Relaxed point defects in Ag2HgSnSe2Te2 (P1)

Each is one defect in a periodic cell, named by the atoms that it adds and removes. Nearby atoms may have rearranged, and its site needn't be the most stable one. Unless it was free, the lattice is the bulk crystal's, which may come from another functional.

Hg in place of one Se atom (Ag12Hg7Se11Sn6Te12, charge +1, atomic moments summing to 0.7 μB), relaxed in r2SCAN+rVV10:
48
Lattice="9.4104 3.1833 6.166 9.4532 3.0906 -6.1842 0.0133 12.5082 0.0946" pbc="T T T"
Se 11.037 4.701 -4.664
Se 10.903 11.081 -4.716
Te 8.046 7.613 -4.56
Te 7.948 13.988 -4.603
Hg 12.312 9.309 -3.403
Hg 6.4 3.068 -2.981
Ag 9.289 12.203 -2.99
Ag 9.547 5.946 -2.935
Hg 6.519 9.168 -2.911
Hg 12.574 15.692 -2.903
Hg 13.676 11.421 -1.77
Se 14.105 4.697 -1.455
Te 4.549 7.713 -1.548
Te 10.982 7.806 -1.467
Te 4.579 13.964 -1.506
Te 10.783 14.027 -1.529
Se 7.833 4.695 -1.405
Se 7.78 10.925 -1.331
Ag 0.136 0.06 -0.015
Sn 3.037 3.123 0.017
Sn 3.018 9.427 -0.01
Sn 15.408 9.607 0.049
Sn 9.272 3.155 0.063
Ag 0.063 6.255 0.069
Ag 6.364 6.389 0.054
Ag 12.755 6.37 0.108
Sn 9.311 9.427 0.082
Ag 6.384 12.679 0.101
Sn 15.589 15.641 0.065
Ag 12.394 12.954 0.366
Te 11.068 4.664 1.532
Te 4.798 4.63 1.579
Se 7.991 7.787 1.572
Se 14.286 7.826 1.608
Te 11.156 10.831 1.608
Te 4.67 11.009 1.564
Se 14.347 14.028 1.622
Se 7.91 14.103 1.669
Ag 6.381 9.343 2.805
Ag 12.589 15.326 3.037
Ag 12.584 8.969 3.132
Ag 6.305 2.916 3.163
Hg 9.502 12.456 3.175
Hg 9.432 6.084 3.286
Se 10.935 7.807 4.748
Te 7.701 10.852 4.67
Se 10.956 14.131 4.705
Te 7.614 4.698 4.802

Hg in place of one Te atom (Ag12Hg7Se12Sn6Te11, charge +2), relaxed in r2SCAN+rVV10:
48
Lattice="9.4104 3.1833 6.166 9.4532 3.0906 -6.1842 0.0133 12.5082 0.0946" pbc="T T T"
Se 11.021 4.717 -4.677
Se 11.098 10.91 -4.666
Te 7.97 7.732 -4.62
Te 8.027 14.007 -4.557
Hg 6.276 2.991 -3.082
Ag 9.344 5.886 -3.079
Ag 9.471 12.154 -3.055
Hg 6.349 9.286 -2.981
Hg 12.578 15.611 -3.003
Hg 12.495 9.689 -2.738
Te 10.875 7.719 -1.622
Se 14.097 4.719 -1.532
Te 4.561 7.685 -1.497
Te 4.485 13.94 -1.535
Te 10.858 14.007 -1.5
Se 7.692 4.672 -1.449
Se 7.828 10.932 -1.445
Se 14.249 11.05 -1.387
Ag 6.559 6.556 -0.054
Sn 3.066 3.143 0.041
Sn 9.256 3.183 -0.048
Ag 0.094 6.339 0.016
Ag 12.691 6.395 -0.027
Sn 9.352 9.452 -0.004
Ag 6.349 12.616 -0.033
Sn 3.043 9.431 0.057
Sn 15.598 9.386 0.08
Ag 12.697 12.677 0.09
Sn 15.637 15.742 0.055
Te 11.085 4.628 1.46
Se 7.827 14.137 1.516
Se 7.985 7.928 1.583
Se 14.16 7.866 1.555
Te 4.787 10.944 1.584
Te 11.082 10.954 1.558
Se 14.287 14.149 1.576
Hg 4.939 4.839 1.673
Hg 9.58 6.294 3.048
Ag 12.465 9.114 3.103
Ag 6.305 9.225 3.079
Hg 9.43 12.581 3.136
Ag 12.486 15.27 3.05
Ag 6.395 2.808 3.178
Te 7.701 4.77 4.517
Te 7.739 10.963 4.662
Se 10.943 7.82 4.78
Se 10.932 14.129 4.783
Ag 9.454 3.338 6.118

Hg in place of one Te atom (Ag12Hg7Se12Sn6Te11, charge -2), loosely relaxed in r2SCAN+rVV10:
48
Lattice="9.4104 3.1833 6.166 9.4532 3.0906 -6.1842 0.0133 12.5082 0.0946" pbc="T T T"
Se 11.069 4.746 -4.678
Te 7.846 7.71 -4.703
Se 11.112 10.876 -4.622
Te 7.882 14.196 -4.616
Ag 9.38 12.287 -3.252
Ag 9.348 5.96 -3.185
Hg 5.993 3.145 -3.141
Hg 12.484 15.592 -3.081
Hg 6.362 9.288 -3.046
Hg 12.829 9.445 -2.91
Te 10.841 7.832 -1.672
Se 7.748 4.673 -1.557
Te 4.521 7.691 -1.585
Se 14.007 4.687 -1.473
Se 7.806 11.031 -1.531
Te 10.865 13.928 -1.509
Te 4.425 1.731 -1.374
Se 14.079 11.157 -1.272
Sn 15.676 9.247 -0.301
Sn 9.217 3.137 -0.145
Ag 6.405 6.407 -0.068
Sn 9.34 9.555 -0.077
Ag 0.159 0.156 0.004
Ag 12.645 6.536 -0.009
Ag 6.287 12.634 -0.042
Ag 0.024 6.371 0.054
Sn 3.036 9.355 0.066
Sn 15.571 15.752 0.092
Ag 12.752 12.872 0.229
Sn 3.059 3.669 0.36
Te 11.109 4.557 1.332
Se 7.913 8.027 1.417
Se 14.071 8.071 1.534
Te 11.118 10.969 1.52
Se 7.965 14.017 1.493
Te 4.775 10.909 1.571
Se 14.228 14.344 1.771
Te 5.536 5.016 2.151
Hg 9.641 6.385 2.761
Ag 6.156 2.464 2.942
Ag 6.211 9.064 3.109
Ag 12.279 9.054 3.186
Hg 9.492 12.443 3.208
Ag 12.47 15.58 3.372
Hg 8.037 4.314 4.135
Se 10.639 7.745 4.696
Te 7.617 10.97 4.661
Se 10.915 14.065 4.818

Hg in place of one Te atom (Ag12Hg7Se12Sn6Te11, charge -4), relaxed in r2SCAN+rVV10:
48
Lattice="9.4104 3.1833 6.166 9.4532 3.0906 -6.1842 0.0133 12.5082 0.0946" pbc="T T T"
Se 11.203 4.568 -4.933
Te 7.946 7.773 -4.678
Se 11.306 10.846 -4.538
Te 7.967 13.941 -4.515
Hg 13.365 8.577 -3.505
Ag 9.911 6.11 -3.37
Hg 6.402 3.233 -2.986
Hg 6.365 9.386 -3.021
Ag 9.637 12.164 -3.017
Hg 12.404 15.486 -2.968
Se 7.924 5.14 -2.012
Te 11.047 8.1 -1.863
Te 4.606 1.613 -1.619
Te 4.516 7.755 -1.569
Se 13.928 4.643 -1.4
Se 13.862 10.822 -1.393
Se 7.794 11.007 -1.45
Te 10.639 14.147 -1.332
Ag 6.789 6.809 -0.361
Ag 12.389 6.488 -0.106
Sn 9.196 9.258 -0.044
Sn 15.497 9.507 0.017
Ag 6.359 12.671 0.027
Ag 12.556 12.675 0.037
Sn 8.662 3.39 0.055
Ag 0.276 6.391 0.106
Sn 2.973 9.407 0.084
Sn 15.533 15.697 0.137
Sn 3.277 3.433 0.242
Hg 6.257 4.596 1.327
Te 10.939 4.649 1.403
Se 14.167 7.805 1.409
Te 11.004 10.83 1.493
Te 4.745 10.933 1.58
Se 14.105 14.142 1.616
Se 7.761 7.961 1.762
Se 7.832 13.79 1.865
Ag 12.52 9.057 2.978
Hg 9.581 6.339 3.083
Ag 12.458 15.522 3.179
Ag 5.978 9.148 3.316
Hg 9.389 12.213 3.266
Ag 6.429 2.551 3.47
Te 7.659 4.77 4.606
Se 10.986 7.859 4.732
Se 10.899 14.028 4.709
Te 7.61 10.773 4.893
Ag 9.393 3.217 6.09

Hg in place of one Te atom (Ag12Hg7Se12Sn6Te11, charge +1, atomic moments summing to 0.7 μB), relaxed in r2SCAN+rVV10:
48
Lattice="9.4104 3.1833 6.166 9.4532 3.0906 -6.1842 0.0133 12.5082 0.0946" pbc="T T T"
Se 11.013 4.715 -4.713
Se 11.086 10.905 -4.663
Te 7.979 7.717 -4.617
Te 7.992 14.008 -4.593
Hg 6.26 2.962 -3.056
Ag 9.363 5.859 -3.077
Ag 9.442 12.172 -3.077
Hg 12.518 15.62 -3.051
Hg 6.367 9.288 -2.984
Hg 12.562 9.671 -2.78
Te 10.879 7.742 -1.651
Se 7.693 4.664 -1.455
Se 14.066 4.689 -1.54
Te 4.558 7.69 -1.514
Te 4.46 13.954 -1.528
Te 10.837 14.002 -1.499
Se 7.825 10.938 -1.436
Se 14.239 11.084 -1.357
Ag 6.557 6.559 -0.069
Sn 9.253 3.183 -0.04
Ag 0.1 6.317 -0.008
Ag 12.68 6.403 -0.046
Sn 9.357 9.448 -0.01
Ag 6.32 12.617 -0.03
Sn 15.609 15.717 0.048
Sn 3.17 3.225 0.135
Sn 3.032 9.418 0.056
Sn 15.603 9.398 0.062
Ag 12.669 12.698 0.106
Te 11.076 4.64 1.456
Se 14.18 7.858 1.53
Se 7.825 14.132 1.52
Se 8.005 7.911 1.57
Te 4.772 10.927 1.589
Te 11.083 10.941 1.561
Se 14.273 14.139 1.585
Hg 5.019 4.989 1.827
Hg 9.604 6.301 3.106
Ag 12.486 9.096 3.083
Ag 6.308 9.193 3.064
Hg 9.426 12.561 3.134
Ag 12.479 15.296 3.059
Ag 6.374 2.778 3.192
Te 7.694 4.76 4.517
Te 7.727 10.952 4.659
Se 10.983 7.82 4.777
Se 10.93 14.106 4.769
Ag 9.462 3.322 6.096

Hg in place of one Te atom (Ag12Hg7Se12Sn6Te11, charge -3, atomic moments summing to 0.7 μB), relaxed in r2SCAN+rVV10:
48
Lattice="9.4104 3.1833 6.166 9.4532 3.0906 -6.1842 0.0133 12.5082 0.0946" pbc="T T T"
Se 11.176 4.606 -4.899
Te 7.932 7.755 -4.655
Se 11.284 10.84 -4.528
Te 7.962 13.929 -4.527
Hg 13.376 8.633 -3.512
Ag 9.837 6.102 -3.323
Hg 6.345 3.152 -3.017
Hg 6.36 9.37 -2.998
Ag 9.607 12.151 -3.034
Hg 12.384 15.509 -2.978
Se 7.922 4.995 -1.941
Te 11.015 8.068 -1.812
Te 4.536 1.599 -1.619
Te 4.513 7.741 -1.559
Se 13.946 4.636 -1.42
Se 13.896 10.819 -1.432
Se 7.797 11.001 -1.432
Te 10.641 14.126 -1.333
Ag 6.79 6.774 -0.388
Ag 12.422 6.462 -0.098
Sn 9.244 9.321 -0.046
Sn 15.488 9.496 0.024
Ag 6.303 12.671 0.008
Ag 12.606 12.666 0.002
Sn 8.813 3.394 0.084
Ag 0.229 6.401 0.107
Sn 2.968 9.392 0.097
Sn 15.535 15.682 0.124
Sn 3.262 3.454 0.248
Hg 6.288 4.579 1.341
Se 14.149 7.816 1.435
Te 10.964 4.675 1.469
Te 11.018 10.873 1.486
Te 4.729 10.939 1.591
Se 14.123 14.119 1.605
Se 7.805 7.98 1.675
Se 7.84 13.875 1.762
Ag 12.496 9.081 2.996
Hg 9.533 6.363 3.124
Hg 9.418 12.294 3.245
Ag 12.474 15.463 3.166
Ag 6.009 9.147 3.275
Ag 6.441 2.552 3.456
Te 7.662 4.76 4.626
Se 10.962 7.878 4.74
Se 10.906 14.044 4.733
Te 7.628 10.819 4.817
Ag 9.407 3.222 6.116

Hg in place of one Sn atom (Ag12Hg7Se12Sn5Te12, charge -2), relaxed in r2SCAN+rVV10:
48
Lattice="9.4104 3.1833 6.166 9.4532 3.0906 -6.1842 0.0133 12.5082 0.0946" pbc="T T T"
Se 10.972 4.729 -4.63
Te 7.97 7.743 -4.609
Se 11.102 10.957 -4.592
Te 7.963 13.988 -4.634
Hg 12.777 9.317 -3.075
Ag 9.43 12.244 -3.058
Hg 12.501 15.717 -3.086
Hg 6.307 2.927 -2.986
Ag 9.377 5.929 -3.027
Hg 6.369 9.362 -2.998
Te 10.876 7.8 -1.6
Se 7.762 4.648 -1.453
Se 14.066 4.694 -1.495
Te 4.569 7.77 -1.549
Te 10.86 14.033 -1.484
Se 7.841 10.964 -1.41
Se 14.139 10.961 -1.408
Te 4.571 13.955 -1.439
Ag 0.129 0.119 0.008
Hg 2.999 3.235 0.004
Sn 9.28 3.182 0.013
Ag 0.101 6.397 0.032
Ag 6.375 6.381 0.03
Ag 12.633 6.387 0.003
Sn 9.334 9.427 0.018
Sn 15.621 9.411 0.021
Ag 12.693 12.651 0.031
Sn 15.56 15.695 0.049
Sn 3.027 9.418 0.078
Ag 6.403 12.618 0.087
Te 4.863 4.655 1.525
Se 14.25 7.839 1.512
Se 7.919 7.892 1.499
Te 11.086 10.947 1.54
Te 11.025 4.684 1.557
Te 4.766 10.916 1.638
Se 7.911 14.134 1.631
Se 14.205 14.128 1.565
Ag 12.587 9.13 3.015
Ag 6.253 2.913 3.124
Ag 6.276 9.112 3.105
Ag 12.571 15.419 3.135
Hg 9.538 6.433 3.211
Hg 9.493 12.533 3.184
Te 7.76 4.719 4.596
Te 7.686 10.955 4.648
Se 10.94 8.034 4.665
Se 10.969 14.126 4.77

Sn in place of one Se atom (Ag12Hg6Se11Sn7Te12, charge -2), loosely relaxed in r2SCAN+rVV10:
48
Lattice="9.4104 3.1833 6.166 9.4532 3.0906 -6.1842 0.0133 12.5082 0.0946" pbc="T T T"
Sn 10.527 4.705 -4.599
Te 7.858 7.833 -4.647
Se 11.081 10.957 -4.583
Te 8.015 13.931 -4.57
Hg 12.685 16.105 -3.409
Hg 12.662 9.238 -3.113
Hg 6.335 2.939 -3.038
Hg 6.297 9.495 -2.99
Ag 9.013 6.056 -2.89
Ag 9.531 12.265 -2.905
Te 10.857 7.635 -1.672
Te 11.006 14.18 -1.601
Te 4.651 7.779 -1.488
Se 14.081 10.857 -1.454
Te 4.561 1.533 -1.444
Se 7.865 10.962 -1.394
Se 14.216 17.161 -1.366
Se 7.665 4.558 -1.297
Ag 12.694 6.335 -0.075
Ag 12.685 12.645 -0.094
Ag 0.19 6.33 0.014
Sn 9.444 9.415 0.007
Sn 15.618 9.387 -0.013
Sn 2.826 3.193 0.098
Ag 6.46 6.487 0.113
Sn 3.077 9.416 0.134
Ag 6.386 12.54 0.144
Sn 9.356 15.59 0.082
Sn 15.615 15.637 0.12
Te 4.832 4.652 1.435
Te 11.074 4.658 1.507
Se 14.262 7.797 1.476
Te 11.133 11.043 1.543
Se 14.101 14.127 1.548
Se 8.014 7.926 1.587
Se 7.942 14.094 1.632
Te 4.829 10.826 1.718
Ag 12.727 9.283 2.924
Ag 6.218 2.872 3.04
Hg 9.64 6.411 3.142
Ag 6.308 9.043 3.2
Hg 9.533 12.534 3.234
Ag 12.61 15.488 3.19
Te 7.711 4.779 4.44
Se 11.107 8.056 4.584
Te 7.737 10.922 4.676
Se 11.035 14.124 4.795
Ag 9.335 3.168 5.967

Sn in place of one Te atom (Ag12Hg6Se12Sn7Te11, charge -2), relaxed in r2SCAN+rVV10:
48
Lattice="9.4104 3.1833 6.166 9.4532 3.0906 -6.1842 0.0133 12.5082 0.0946" pbc="T T T"
Se 10.923 4.729 -4.872
Te 7.904 7.672 -4.709
Se 11.141 10.893 -4.625
Te 7.904 14.084 -4.622
Ag 9.429 12.249 -3.19
Hg 12.393 15.645 -3.228
Ag 9.409 5.927 -3.135
Hg 6.2 3.065 -3.001
Hg 6.41 9.259 -3.02
Hg 12.849 9.428 -2.981
Te 10.901 7.825 -1.688
Se 7.784 4.702 -1.491
Se 7.841 10.984 -1.513
Te 10.835 14.022 -1.543
Te 4.444 1.637 -1.434
Te 4.679 7.682 -1.448
Se 13.952 17.08 -1.385
Se 14.12 11.122 -1.327
Sn 15.589 9.315 -0.154
Sn 9.352 9.481 -0.053
Sn 9.318 3.235 -0.027
Ag 0.094 6.321 0.014
Ag 12.588 6.385 0.002
Ag 6.306 12.585 -0.044
Sn 3.059 9.375 0.051
Ag 12.725 12.895 0.097
Sn 15.551 15.68 0.074
Ag 6.531 6.407 0.161
Sn 3.096 3.588 0.287
Te 11.126 11.026 1.437
Se 8.021 13.979 1.437
Se 14.163 7.876 1.489
Se 8.113 7.966 1.548
Te 10.888 4.818 1.569
Te 4.783 10.899 1.604
Se 14.241 14.222 1.725
Te 5.495 4.788 2.161
Ag 12.621 9.297 2.961
Ag 6.301 2.214 3.08
Ag 6.298 9.045 3.055
Ag 12.487 15.63 3.11
Hg 9.529 12.445 3.213
Hg 9.251 6.367 3.768
Sn 7.513 4.432 4.327
Se 11.028 8.064 4.592
Te 7.671 10.943 4.656
Se 11.027 14.087 4.716
Ag 9.439 3.224 5.979

Sn in place of one Te atom (Ag12Hg6Se12Sn7Te11, charge -1, atomic moments summing to 0.7 μB), relaxed in r2SCAN+rVV10:
48
Lattice="9.4104 3.1833 6.166 9.4532 3.0906 -6.1842 0.0133 12.5082 0.0946" pbc="T T T"
Se 10.985 4.732 -4.824
Te 7.923 7.698 -4.698
Se 11.145 10.908 -4.627
Te 7.939 14.12 -4.626
Ag 9.432 12.248 -3.189
Hg 12.413 15.586 -3.177
Hg 6.217 3.128 -3.052
Ag 9.421 5.953 -3.143
Hg 6.398 9.254 -3.002
Hg 12.795 9.447 -2.927
Te 10.889 7.821 -1.65
Te 4.5 1.581 -1.522
Se 7.796 4.721 -1.499
Te 4.618 7.685 -1.486
Se 7.843 10.991 -1.513
Te 10.838 13.986 -1.506
Se 13.949 17.101 -1.379
Se 14.103 11.143 -1.322
Sn 15.578 9.369 -0.123
Sn 9.3 3.221 -0.049
Ag 0.109 6.36 0.025
Ag 12.671 6.463 -0.007
Sn 9.364 9.519 -0.036
Ag 6.345 12.607 -0.037
Ag 6.537 6.471 0.082
Sn 3.064 9.396 0.056
Sn 15.581 15.713 0.062
Sn 3.185 3.427 0.234
Ag 12.72 12.869 0.164
Te 11.001 4.762 1.486
Se 8.083 8 1.548
Se 14.137 7.963 1.545
Te 11.154 10.985 1.505
Se 8.001 14.024 1.475
Te 4.802 10.921 1.591
Se 14.286 14.24 1.711
Te 5.446 4.883 2.101
Ag 6.207 2.317 3.026
Ag 6.274 9.07 3.075
Ag 12.448 9.15 3.13
Ag 12.468 15.528 3.116
Hg 9.516 12.45 3.198
Hg 9.315 6.186 3.404
Sn 7.47 4.433 4.344
Se 10.923 7.837 4.742
Te 7.682 10.943 4.654
Se 10.993 14.097 4.738
Ag 9.457 3.283 6.004

Sn in place of one Ag atom (Ag11Hg6Se12Sn7Te12, charge +3), relaxed in r2SCAN+rVV10:
48
Lattice="9.4104 3.1833 6.166 9.4532 3.0906 -6.1842 0.0133 12.5082 0.0946" pbc="T T T"
Se 10.944 4.726 -4.718
Te 7.913 7.732 -4.642
Se 11.087 10.939 -4.621
Te 8.031 14.024 -4.516
Hg 12.41 15.509 -3.221
Hg 6.333 3.136 -3.108
Ag 9.357 5.987 -3.101
Hg 6.35 9.337 -2.955
Ag 9.492 12.194 -3.009
Hg 12.475 9.499 -2.807
Se 7.759 4.739 -1.475
Te 4.579 7.719 -1.524
Te 10.812 7.725 -1.533
Te 4.639 13.98 -1.529
Se 14.168 17.196 -1.527
Se 7.819 10.978 -1.418
Se 14.13 11.01 -1.437
Te 10.86 14.024 -1.446
Sn 2.991 3.04 -0.065
Sn 9.276 3.271 -0.056
Ag 12.695 6.327 -0.07
Ag 6.428 6.428 0.042
Sn 9.304 9.467 0.034
Ag 0.086 6.366 0.082
Sn 3.06 9.4 0.077
Sn 15.476 9.446 0.087
Ag 6.431 12.66 0.091
Ag 12.727 12.676 0.07
Sn 15.728 15.695 0.115
Te 11.185 4.558 1.487
Te 4.657 4.771 1.521
Se 14.108 7.847 1.527
Te 11.091 10.969 1.532
Se 14.268 14.162 1.545
Se 7.932 7.914 1.569
Te 4.814 10.928 1.58
Se 7.907 14.166 1.694
Hg 9.794 6.496 2.822
Sn 6.257 3.069 3.076
Ag 6.232 9.129 3.073
Ag 12.47 9.153 3.095
Ag 12.636 15.294 3.179
Hg 9.606 12.342 3.408
Te 7.812 4.866 4.56
Te 7.674 10.872 4.666
Se 10.941 7.876 4.785
Se 10.992 14.116 4.784
Ag 9.447 3.237 6.086

Sn in place of one Ag atom (Ag11Hg6Se12Sn7Te12, charge +1), loosely relaxed in r2SCAN+rVV10:
48
Lattice="9.4104 3.1833 6.166 9.4532 3.0906 -6.1842 0.0133 12.5082 0.0946" pbc="T T T"
Sn 9.494 3.279 -6.018
Se 11.364 4.887 -4.589
Te 7.946 7.737 -4.637
Se 11.126 10.914 -4.628
Te 7.777 13.813 -4.476
Ag 9.449 5.931 -3.194
Ag 9.512 12.164 -3.069
Hg 6.313 3.194 -3.042
Hg 6.374 9.341 -2.969
Hg 12.685 9.329 -3.003
Hg 12.755 15.542 -2.948
Te 4.553 1.57 -1.59
Te 10.816 7.794 -1.613
Te 10.858 14.046 -1.564
Se 7.861 4.733 -1.516
Te 4.62 7.738 -1.495
Se 14.074 4.701 -1.439
Se 7.852 10.973 -1.436
Se 14.055 11.02 -1.435
Sn 9.3 3.182 -0.041
Sn 3.171 3.358 0.004
Ag 6.512 6.394 0.032
Ag 12.591 6.418 -0.041
Sn 9.314 9.45 0.03
Sn 15.535 9.498 0.004
Ag 6.407 12.666 -0.006
Ag 0.059 6.405 0.062
Sn 3.037 9.397 0.072
Ag 12.602 12.672 0.058
Sn 15.445 15.565 0.082
Te 11.084 4.646 1.498
Se 14.178 7.871 1.46
Te 4.84 10.921 1.525
Te 4.953 4.724 1.604
Se 7.954 7.912 1.574
Te 11.089 10.905 1.573
Se 7.909 14.142 1.551
Se 14.103 14.062 1.665
Ag 6.26 2.75 3.114
Hg 9.651 6.401 3.07
Ag 6.227 9.118 3.096
Ag 12.61 9.148 3.09
Hg 9.376 12.462 3.094
Ag 12.498 15.425 3.216
Te 7.605 4.864 4.41
Te 7.646 10.92 4.659
Se 10.976 7.965 4.755
Se 10.888 14.062 4.763

Sn in place of one Ag atom (Ag11Hg6Se12Sn7Te12, charge +2, atomic moments summing to 0.7 μB), loosely relaxed in r2SCAN+rVV10:
48
Lattice="9.4104 3.1833 6.166 9.4532 3.0906 -6.1842 0.0133 12.5082 0.0946" pbc="T T T"
Se 10.991 4.729 -4.718
Te 7.939 7.757 -4.631
Se 11.06 10.967 -4.618
Te 7.988 14.001 -4.554
Hg 12.489 15.532 -3.185
Hg 6.344 3.122 -3.1
Ag 9.391 5.988 -3.106
Ag 9.454 12.223 -3.006
Hg 6.371 9.326 -2.932
Hg 12.514 9.464 -2.889
Se 7.801 4.719 -1.49
Te 4.567 7.724 -1.532
Te 10.836 7.74 -1.532
Te 4.621 14.012 -1.504
Te 10.908 14.003 -1.479
Se 7.821 10.974 -1.403
Se 14.126 10.995 -1.448
Se 14.028 17.083 -1.353
Sn 9.342 3.245 -0.086
Sn 2.99 3.121 -0.046
Ag 6.465 6.433 -0.001
Ag 12.682 6.363 -0.018
Sn 9.313 9.465 0.04
Ag 0.082 6.388 0.056
Sn 3.04 9.405 0.069
Sn 15.54 9.461 0.054
Ag 12.733 12.641 0.079
Ag 6.439 12.693 0.095
Sn 15.64 15.637 0.147
Te 11.155 4.596 1.514
Te 4.68 4.816 1.478
Se 14.169 7.871 1.513
Te 4.83 10.923 1.544
Se 7.925 7.917 1.556
Te 11.089 10.951 1.557
Se 8.044 14.138 1.589
Se 14.232 14.104 1.624
Hg 9.681 6.432 2.918
Sn 6.199 2.948 3.057
Ag 6.238 9.142 3.083
Ag 12.512 9.131 3.07
Ag 12.601 15.335 3.2
Hg 9.569 12.412 3.348
Te 7.762 4.839 4.538
Te 7.666 10.912 4.66
Se 10.934 7.903 4.75
Se 10.963 14.13 4.8
Ag 9.421 3.276 6.096

Sn in place of one Hg atom (Ag12Hg5Se12Sn7Te12, charge +2), relaxed in r2SCAN+rVV10:
48
Lattice="9.4104 3.1833 6.166 9.4532 3.0906 -6.1842 0.0133 12.5082 0.0946" pbc="T T T"
Se 11.069 4.692 -4.648
Te 7.925 7.752 -4.626
Se 11.108 10.962 -4.573
Te 7.984 13.991 -4.585
Ag 9.415 5.967 -3.118
Sn 12.601 9.44 -3.065
Hg 6.406 3.1 -3.041
Hg 6.335 9.375 -3.011
Ag 9.426 12.241 -3.02
Hg 12.656 15.612 -2.962
Te 4.583 1.528 -1.593
Te 4.584 7.735 -1.557
Te 10.888 7.798 -1.579
Se 14.115 4.698 -1.488
Se 14.084 10.926 -1.496
Te 10.864 14.049 -1.509
Se 7.827 4.742 -1.448
Se 7.812 10.969 -1.434
Ag 0.103 0.116 -0.008
Sn 2.944 3.122 -0.025
Sn 9.306 3.202 0.001
Ag 6.396 6.419 0.035
Ag 12.691 6.373 -0.017
Sn 15.627 9.354 0.041
Sn 3.116 9.461 0.022
Ag 12.666 12.647 0.039
Ag 0.102 6.361 0.07
Sn 9.28 9.518 0.081
Ag 6.411 12.655 0.054
Sn 15.605 15.683 0.067
Te 4.762 4.67 1.546
Te 11.098 4.684 1.515
Se 7.951 7.887 1.543
Se 14.197 7.852 1.53
Te 4.825 10.948 1.595
Te 11.102 10.939 1.586
Se 14.195 14.131 1.559
Se 7.904 14.164 1.584
Ag 6.259 2.874 3.093
Hg 9.515 6.291 3.13
Ag 12.548 9.114 3.081
Ag 6.279 9.154 3.098
Hg 9.457 12.563 3.162
Ag 12.555 15.379 3.15
Te 7.729 4.685 4.574
Se 10.942 7.907 4.731
Te 7.734 10.932 4.665
Se 10.955 14.113 4.792

Sn in place of one Hg atom (Ag12Hg5Se12Sn7Te12, charge +1, atomic moments summing to 0.7 μB), relaxed in r2SCAN+rVV10:
48
Lattice="9.4104 3.1833 6.166 9.4532 3.0906 -6.1842 0.0133 12.5082 0.0946" pbc="T T T"
Se 11.075 4.695 -4.651
Se 11.024 11.054 -4.743
Te 8.011 7.774 -4.586
Te 7.977 13.997 -4.577
Ag 9.411 5.929 -3.089
Hg 6.398 3.078 -3.01
Hg 6.351 9.363 -3.009
Sn 12.531 9.525 -3.048
Ag 9.436 12.224 -3.032
Hg 12.66 15.607 -2.982
Te 4.571 7.765 -1.56
Se 14.111 4.693 -1.485
Te 10.859 7.707 -1.496
Te 4.595 13.998 -1.491
Te 10.869 14.042 -1.511
Se 7.805 4.723 -1.428
Se 14.168 10.926 -1.381
Se 7.836 10.954 -1.424
Ag 0.102 0.119 0
Sn 2.991 3.127 -0.009
Sn 9.301 3.189 -0.002
Ag 6.361 6.418 0.045
Ag 12.757 6.388 0.023
Sn 3.052 9.514 -0.039
Ag 12.67 12.634 0.036
Sn 9.278 9.447 0.077
Sn 15.684 9.396 0.094
Ag 6.423 12.638 0.073
Sn 15.614 15.688 0.063
Te 11.086 4.694 1.496
Se 14.219 14.123 1.548
Te 4.759 4.65 1.556
Se 7.907 7.877 1.571
Se 14.249 7.874 1.569
Te 4.803 10.923 1.572
Te 11.089 10.913 1.565
Se 7.909 14.16 1.595
Ag 6.259 2.881 3.105
Hg 9.498 6.279 3.131
Ag 6.234 9.14 3.117
Ag 12.553 9.121 3.081
Hg 9.48 12.558 3.149
Ag 12.575 15.404 3.085
Te 7.721 4.693 4.6
Te 7.705 10.956 4.622
Se 10.962 7.875 4.717
Se 10.938 14.193 4.708
Ag 9.496 9.539 6.156
